Relaxed structures from a DFT study of these cases:
- (tert-butylimido)tris(dimethylamido)tantalum adsorbed on amorphous SiO2 with 4.1 OH per nm²
- the reaction O-H* + Ta(NtBu)(NMe2)3 → O-Ta(NHtBu)(NMe2)3* (Ta(NtBu)(NMe2)3 = (tert-butylimido)tris(dimethylamido)tantalum) on amorphous SiO2 with 4.1 OH per nm²
- the reaction O-H* + Ta(NtBu)(NMe2)3 → O-Ta(NtBu)(NMe2)2* + HNMe2 (Ta(NtBu)(NMe2)3 = (tert-butylimido)tris(dimethylamido)tantalum) on amorphous SiO2 with 4.1 OH per nm²

They can include metastable forms and reference structures, such as a clean host or a free molecule. Learned potentials proposed many of the starting structures, and made any amorphous part.

A slab (C8H32N3O60Si29Ta), relaxed in r2SCAN+rVV10 with the first 34 atoms held:
133
Lattice="12.0481 0 0 -0.1842 12.0409 0 0 0 32.5" pbc="T T F"
H 6.495 8.504 6
H 1.397 2.37 6.221
H 5.891 4.253 6.189
H 11.44 11.547 6.236
O 0.269 11.59 6.618
O 0.771 2.226 6.933
O 8.161 3.645 7.092
H 10.634 4.226 7.212
Si 6.606 3.958 7.436
Si 6.571 8.685 7.449
Si 0.771 0.764 7.654
O 7.192 10.182 7.744
H 2.94 4.14 7.884
Si 9.444 3.98 8.027
O 5.941 2.668 8.148
O 7.549 7.546 8.092
O 5.076 8.57 8.086
O 2.237 0.405 8.21
O 6.488 5.182 8.481
O 9.145 0.083 8.704
O 11.695 0.874 8.784
O 9.067 5.368 8.81
O 3.884 10.753 8.875
O 9.703 2.679 8.951
Si 7.654 6.183 8.968
Si 7.948 10.878 9
Si 3.326 0.06 9.346
Si 10.2 1.178 9.301
Si 4.285 9.267 9.312
O 8.806 9.659 9.647
O 2.968 8.441 9.835
O 6.863 11.426 10.101
O 5.329 9.28 10.562
O 2.308 11.819 10.685
Si 3.02 4.293 9.327
O 3.038 5.89 9.445
O 4.473 1.161 9.66
Si 5.367 2.511 9.67
O 4.382 3.739 9.993
O 1.802 3.6 10.146
O 7.314 6.421 10.533
Si 2.862 7.015 10.558
O 6.527 2.616 10.811
O 10.34 1.09 10.903
O 1.411 6.777 11.239
Si 9.194 9.471 11.216
O 11.718 3.268 11.537
O 10.677 9.993 11.508
O 4.137 7.025 11.573
Si 1.284 3.309 11.654
O 8.996 7.957 11.713
Si 7.102 11.486 11.707
O 9.034 3.175 11.783
Si 10.443 2.355 11.92
Si 4.959 8.4 11.91
Si 7.601 2.43 12.017
Si 7.651 7.081 11.963
Si 2 0.277 12.139
O 7.954 0.856 12.054
O 8.171 10.354 12.103
O 1.94 1.915 12.208
O 0.324 11.784 12.37
O 6.403 7.992 12.497
O 1.67 4.574 12.631
Si 1.161 6.129 12.705
O 5.856 11.311 12.725
O 3.961 9.255 12.845
Si 11.411 10.581 12.823
O 7.935 6.036 13.156
O 11.685 6.188 13.259
O 2.749 11.617 13.273
O 10.72 1.834 13.414
O 0.214 9.325 13.382
O 7.112 2.762 13.525
O 1.951 7.169 13.685
O 10.345 11.235 13.875
Si 3.357 10.267 13.956
Si 1.158 8.439 14.362
Si 5.946 11.265 14.377
Si 10.313 0.702 14.504
H 2.734 3.16 14.499
H 8.008 10.393 14.518
Si 8.257 6.415 14.716
O 9.713 7.147 14.746
O 8.758 0.995 14.845
Si 11.208 6.553 14.792
O 6.228 0.717 14.948
Si 7.369 1.857 14.879
O 2.279 9.474 14.883
O 7.119 10.245 14.864
O 4.56 10.674 14.937
H 1.178 2.55 15.079
H 7.007 8.247 15.166
C 2.196 2.821 15.388
O 7.12 7.314 15.401
O 0.148 7.711 15.408
O 8.411 5.043 15.588
H 9.345 4.824 15.742
O 11.256 5.195 15.668
O 11.262 0.78 15.79
H 2.678 1.908 15.76
H 4.015 4.746 15.885
H 7.529 3.693 16.076
O 7.236 2.767 16.188
H 11.295 1.569 16.395
N 2.182 3.858 16.418
C 3.519 4.31 16.761
Ta 0.4 4.364 17.015
H 4.135 3.471 17.104
H 3.463 5.06 17.546
N 11.577 2.69 17.757
H 9.79 3.83 17.851
H 1.873 7.901 18.045
H 1.211 1.466 18.069
H 9.577 2.113 18.165
H 11.403 7.842 18.247
C 10.255 2.959 18.328
N 0.689 5.535 18.303
C 0.244 1.674 18.528
H 11.722 0.739 18.553
C 1.946 7.46 19.04
H 2.873 6.887 19.098
C 11.497 7.383 19.233
C 0.738 6.557 19.311
H 10.314 3.163 19.404
H 10.627 6.746 19.404
H 0.41 2.006 19.56
H 1.994 8.266 19.776
H 11.5 8.174 19.987
H 1.768 5.292 20.736
C 0.866 5.905 20.691
H 0.004 5.266 20.888
H 0.922 6.665 21.474

A slab (C10H39N4O60Si29Ta), relaxed in r2SCAN+rVV10 with the first 34 atoms held:
143
Lattice="12.0481 0 0 -0.1842 12.0409 0 0 0 32.5" pbc="T T F"
H 6.495 8.504 6
H 1.397 2.37 6.221
H 5.891 4.253 6.189
H 11.44 11.547 6.236
O 0.269 11.59 6.618
O 0.771 2.226 6.933
O 8.161 3.645 7.092
H 10.634 4.226 7.212
Si 6.606 3.958 7.436
Si 6.571 8.685 7.449
Si 0.771 0.764 7.654
O 7.192 10.182 7.744
H 2.94 4.14 7.884
Si 9.444 3.98 8.027
O 5.941 2.668 8.148
O 7.549 7.546 8.092
O 5.076 8.57 8.086
O 2.237 0.405 8.21
O 6.488 5.182 8.481
O 9.145 0.083 8.704
O 11.695 0.874 8.784
O 9.067 5.368 8.81
O 3.884 10.753 8.875
O 9.703 2.679 8.951
Si 7.654 6.183 8.968
Si 7.948 10.878 9
Si 3.326 0.06 9.346
Si 10.2 1.178 9.301
Si 4.285 9.267 9.312
O 8.806 9.659 9.647
O 2.968 8.441 9.835
O 6.863 11.426 10.101
O 5.329 9.28 10.562
O 2.308 11.819 10.685
Si 3.017 4.296 9.33
O 3.016 5.892 9.47
O 4.471 1.165 9.662
Si 5.364 2.517 9.665
O 4.386 3.749 9.988
O 1.813 3.583 10.151
O 7.32 6.405 10.541
Si 2.846 7.023 10.579
O 6.541 2.637 10.786
O 10.378 1.103 10.899
Si 9.183 9.468 11.221
O 1.406 6.78 11.287
O 10.676 9.971 11.508
O 11.747 3.29 11.563
O 4.123 7.044 11.594
O 9.069 3.202 11.748
Si 1.315 3.31 11.671
O 8.988 7.953 11.714
Si 7.118 11.513 11.705
Si 10.47 2.372 11.907
Si 4.963 8.41 11.916
O 8.011 0.879 11.974
Si 7.639 2.447 11.962
Si 7.648 7.073 11.97
Si 2.002 0.277 12.137
O 8.163 10.361 12.105
O 1.949 1.908 12.221
O 0.328 11.769 12.349
O 6.406 8 12.487
O 1.733 4.565 12.641
Si 1.193 6.105 12.756
Si 11.451 10.54 12.803
O 5.881 11.434 12.754
O 4.01 9.288 12.874
O 7.902 6.059 13.201
O 0.274 9.294 13.345
O 2.744 11.619 13.272
O 10.718 1.823 13.399
O 11.738 6.106 13.363
O 7.161 2.758 13.475
O 1.989 7.158 13.717
O 10.416 11.183 13.894
Si 3.371 10.292 13.971
Si 10.332 0.657 14.447
Si 1.189 8.429 14.375
Si 5.932 11.399 14.406
O 8.747 0.836 14.722
Si 8.223 6.538 14.739
O 9.713 7.201 14.681
H 8.015 10.686 14.742
Si 7.483 1.88 14.823
Si 11.184 6.569 14.844
H 4.489 7.187 14.911
O 2.305 9.478 14.894
O 7.113 10.383 14.901
O 4.557 10.772 14.948
O 6.247 0.844 15.018
H 4.956 4.719 14.963
H 7.182 8.614 15.065
O 7.183 7.666 15.301
O 0.156 7.727 15.416
O 11.226 0.788 15.787
H 7.816 3.855 15.834
O 11.13 5.292 15.84
O 8.08 5.391 15.845
O 7.705 2.878 16.048
C 4.433 7.149 16.007
C 4.836 4.795 16.056
H 11.307 1.655 16.191
H 10.235 5.101 16.16
H 3.773 4.624 16.281
H 3.377 6.987 16.27
H 4.732 8.124 16.397
H 5.414 3.993 16.515
N 5.261 6.095 16.544
H 9.359 9.207 16.681
H 7.675 9.406 17.21
Ta 6.995 6.378 17.51
C 8.649 9.012 17.499
H 7.725 4.013 17.805
H 10.674 7.392 17.842
N 8.571 7.6 17.807
H 8.996 9.585 18.37
N 7.378 4.714 18.457
H 4.092 6.536 18.535
C 9.794 7.15 18.454
H 9.776 6.074 18.619
H 5.682 2.656 18.841
N 5.984 7.373 18.932
H 8.174 2.262 19.112
H 4.056 8.217 19.123
C 4.558 7.245 19.213
H 9.935 7.644 19.428
H 4.949 4.136 19.475
C 5.714 3.38 19.659
C 7.095 4.039 19.737
H 6.094 9.318 19.744
H 7.614 8.394 19.796
C 8.171 2.97 19.944
C 6.536 8.323 19.891
H 9.159 3.431 20.01
H 4.402 6.901 20.244
H 5.475 2.86 20.59
H 6.326 5.757 20.806
H 7.988 2.413 20.865
C 7.135 5.034 20.889
H 8.083 5.578 20.896
H 6.297 8.017 20.918
H 7.03 4.507 21.839

A slab (C10H39N4O60Si29Ta), relaxed in r2SCAN+rVV10 with the first 34 atoms held:
143
Lattice="12.0481 0 0 -0.1842 12.0409 0 0 0 32.5" pbc="T T F"
H 6.495 8.504 6
H 1.397 2.37 6.221
H 5.891 4.253 6.189
H 11.44 11.547 6.236
O 0.269 11.59 6.618
O 0.771 2.226 6.933
O 8.161 3.645 7.092
H 10.634 4.226 7.212
Si 6.606 3.958 7.436
Si 6.571 8.685 7.449
Si 0.771 0.764 7.654
O 7.192 10.182 7.744
H 2.94 4.14 7.884
Si 9.444 3.98 8.027
O 5.941 2.668 8.148
O 7.549 7.546 8.092
O 5.076 8.57 8.086
O 2.237 0.405 8.21
O 6.488 5.182 8.481
O 9.145 0.083 8.704
O 11.695 0.874 8.784
O 9.067 5.368 8.81
O 3.884 10.753 8.875
O 9.703 2.679 8.951
Si 7.654 6.183 8.968
Si 7.948 10.878 9
Si 3.326 0.06 9.346
Si 10.2 1.178 9.301
Si 4.285 9.267 9.312
O 8.806 9.659 9.647
O 2.968 8.441 9.835
O 6.863 11.426 10.101
O 5.329 9.28 10.562
O 2.308 11.819 10.685
Si 3.017 4.298 9.329
O 3.028 5.893 9.465
O 4.473 1.161 9.662
Si 5.367 2.512 9.67
O 4.381 3.739 9.995
O 1.798 3.6 10.142
O 7.314 6.412 10.536
Si 2.851 7.022 10.576
O 6.529 2.613 10.814
O 10.358 1.099 10.901
Si 9.193 9.456 11.21
O 1.413 6.788 11.28
O 11.713 3.296 11.539
O 10.684 9.976 11.469
O 4.135 7.039 11.583
Si 1.277 3.328 11.653
O 8.997 7.945 11.703
Si 7.116 11.489 11.704
O 9.044 3.176 11.793
Si 10.456 2.363 11.919
Si 4.97 8.404 11.915
O 7.994 0.853 12.024
Si 7.615 2.421 12.007
Si 7.659 7.062 11.972
Si 1.995 0.286 12.131
O 8.172 10.343 12.104
O 1.915 1.919 12.196
O 0.327 11.771 12.362
O 6.41 7.984 12.499
O 1.689 4.578 12.632
O 5.88 11.361 12.744
Si 1.172 6.134 12.755
Si 11.435 10.54 12.78
O 3.997 9.282 12.86
O 7.947 6.026 13.167
O 11.724 6.195 13.343
O 0.259 9.3 13.323
O 2.764 11.653 13.265
O 10.761 1.806 13.4
O 7.121 2.723 13.519
H 4.308 5.382 13.62
H 3.428 3.18 13.669
O 1.999 7.177 13.713
O 10.355 11.176 13.839
Si 3.369 10.3 13.949
Si 10.332 0.652 14.438
Si 1.179 8.445 14.359
H 7.963 10.285 14.387
Si 5.964 11.285 14.394
H 5.678 4.708 14.514
C 4.702 5.195 14.625
C 3.634 3.04 14.73
Si 8.337 6.417 14.72
O 9.735 7.249 14.684
O 8.795 0.954 14.813
H 4.526 2.416 14.835
Si 7.432 1.856 14.885
Si 11.211 6.576 14.889
O 2.275 9.525 14.864
O 7.119 10.232 14.853
O 4.557 10.731 14.945
O 6.285 0.719 15.018
H 2.776 2.488 15.135
H 4.841 6.145 15.135
H 7.066 8.229 15.181
N 3.794 4.342 15.375
O 7.166 7.294 15.409
O 0.171 7.787 15.433
O 8.579 5.06 15.582
O 11.304 0.782 15.736
H 9.564 4.989 15.809
O 11.163 5.328 15.845
H 7.742 3.71 16.038
O 7.35 2.811 16.163
H 11.267 12.017 16.234
H 4.572 8.103 16.448
H 0.805 2.571 16.453
H 0.354 4.905 16.691
H 3.351 1.548 17.016
Ta 3.129 4.468 17.209
H 3.021 8.503 17.204
C 0.497 3.026 17.394
H 11.454 2.99 17.419
C 4.083 8.341 17.394
N 0.955 4.433 17.451
H 4.988 1.427 17.665
H 6.271 6.724 17.689
H 4.514 9.271 17.774
C 3.955 1.7 17.914
N 3.696 6 17.861
H 0.906 2.457 18.231
N 3.872 3.075 18.394
C 4.279 7.202 18.397
C 5.775 6.965 18.63
H 3.585 1.005 18.678
C 0.514 5.069 18.712
H 0.735 6.133 18.666
H 11.485 4.928 18.834
H 6.239 7.864 19.043
H 5.93 6.143 19.331
H 5.707 3.007 19.431
C 4.65 3.243 19.609
H 1.037 4.629 19.563
H 2.521 7.726 19.557
C 3.585 7.545 19.72
H 4.575 4.268 19.966
H 4.024 8.443 20.16
H 4.285 2.568 20.394
H 3.692 6.724 20.432
